Relaxed structures: Si0.34375Ge0.65625/Si0.625Ge0.34375Sn0.03125 on Si0.5Ge0.5(001)

Each layer is strained to the substrate's lattice, and an alloy is one quasirandom cell.

Bulk Si0.625Ge0.34375Sn0.03125, strained in its (001) plane (11 Ge, 20 Si and 1 Sn atoms), relaxed in r2SCAN+rVV10:
32
Lattice="7.8362 0 0 0 7.8362 0 0 0 11.0618" pbc="T T T"
Si 0.037 3.943 0.685
Ge 3.881 3.965 0.657
Ge 3.943 7.788 0.656
Ge 7.816 7.811 0.685
Ge 5.886 3.945 2.035
Si 1.955 3.945 2.078
Ge 1.98 7.81 2.099
Si 5.86 7.809 2.057
Ge 5.767 1.932 3.389
Si 2.068 1.992 3.388
Si 1.959 5.845 3.503
Ge 5.879 5.904 3.504
Sn 0.022 1.959 4.869
Si 3.892 1.964 4.857
Si 0.026 5.877 4.878
Si 3.893 5.873 4.867
Si 3.937 3.924 6.211
Si 3.881 7.831 6.211
Si 7.812 4.034 6.311
Si 0.033 7.719 6.312
Ge 1.977 3.942 7.623
Si 5.857 3.944 7.612
Si 1.973 7.81 7.628
Ge 5.861 7.81 7.618
Si 1.955 1.935 8.947
Si 5.882 1.99 8.946
Si 5.862 5.845 9.014
Si 1.974 5.901 9.014
Ge 0.004 1.986 10.343
Ge 3.915 1.959 10.321
Si 0.005 5.852 10.349
Si 3.915 5.875 10.322

A superlattice of the two layers (51 Ge, 43 Si and 2 Sn atoms), relaxed in r2SCAN:
96
Lattice="7.8362 0 0 0 7.8362 0 0 0 33.3546" pbc="T T T"
Ge 3.904 0.002 0.656
Ge 3.939 3.919 0.698
Ge 7.81 4.041 0.808
Ge 0.011 7.715 0.764
Si 5.852 3.96 2.148
Ge 5.856 7.796 2.13
Ge 1.981 3.958 2.168
Ge 1.978 7.795 2.15
Ge 1.928 1.949 3.549
Ge 5.906 1.985 3.513
Si 5.845 5.855 3.522
Si 1.987 5.886 3.557
Ge 3.925 1.935 4.934
Ge 3.924 5.902 4.927
Ge 7.827 5.875 4.886
Si 7.827 1.961 4.951
Si 7.805 0.008 6.277
Si 0.021 3.911 6.283
Ge 3.893 3.923 6.328
Si 3.947 7.831 6.32
Ge 1.949 7.814 7.649
Si 1.923 3.943 7.674
Ge 5.911 3.942 7.678
Si 5.885 7.813 7.652
Ge 5.883 1.926 9.042
Ge 1.951 1.985 9.048
Si 1.949 5.856 9.036
Si 5.885 5.908 9.031
Ge 3.921 5.877 10.407
Ge 7.831 5.882 10.411
Ge 3.922 1.962 10.469
Ge 7.831 1.957 10.473
Ge 3.951 3.935 11.883
Ge 7.804 3.935 11.869
Ge 0.003 7.822 11.862
Ge 3.916 7.822 11.875
Ge 1.95 3.944 13.275
Si 5.888 3.945 13.283
Ge 1.946 7.811 13.295
Ge 5.891 7.812 13.301
Ge 1.93 1.964 14.698
Ge 5.912 1.999 14.686
Si 5.899 5.843 14.654
Si 1.941 5.872 14.665
Ge 3.918 5.868 15.979
Si 0.004 1.991 16.112
Ge 3.92 1.966 16.087
Ge 0.004 5.843 16.071
Ge 3.942 7.79 17.445
Ge 7.819 0.019 17.476
Si 0.035 3.9 17.488
Ge 3.887 3.963 17.461
Ge 5.888 3.942 18.833
Si 5.86 7.808 18.84
Si 1.957 3.942 18.868
Ge 1.982 7.811 18.886
Ge 5.758 1.926 20.175
Si 2.077 1.992 20.173
Si 1.955 5.845 20.282
Ge 5.886 5.905 20.285
Sn 0.022 1.957 21.64
Si 3.891 1.962 21.641
Si 3.894 5.873 21.636
Si 0.028 5.876 21.657
Si 3.938 3.926 22.979
Si 3.881 7.827 22.98
Si 7.812 4.033 23.079
Si 0.035 7.718 23.081
Ge 1.977 3.943 24.384
Si 5.857 3.945 24.375
Si 1.973 7.808 24.389
Ge 5.861 7.808 24.379
Si 1.956 1.932 25.7
Si 5.882 1.989 25.701
Si 5.864 5.845 25.771
Si 1.973 5.901 25.769
Ge 0.006 1.984 27.091
Ge 3.915 1.956 27.069
Si 0.007 5.854 27.1
Si 3.914 5.877 27.071
Si 0.041 3.943 28.486
Ge 3.879 3.964 28.458
Ge 3.942 7.788 28.467
Ge 7.816 7.81 28.496
Ge 5.886 3.944 29.821
Si 1.955 3.945 29.876
Ge 1.98 7.811 29.908
Si 5.86 7.808 29.863
Ge 5.769 1.941 31.18
Si 2.066 1.998 31.188
Si 1.959 5.84 31.301
Ge 5.879 5.892 31.294
Si 3.896 1.974 32.633
Sn 0.019 1.971 32.663
Si 0.022 5.865 32.658
Si 3.896 5.864 32.65
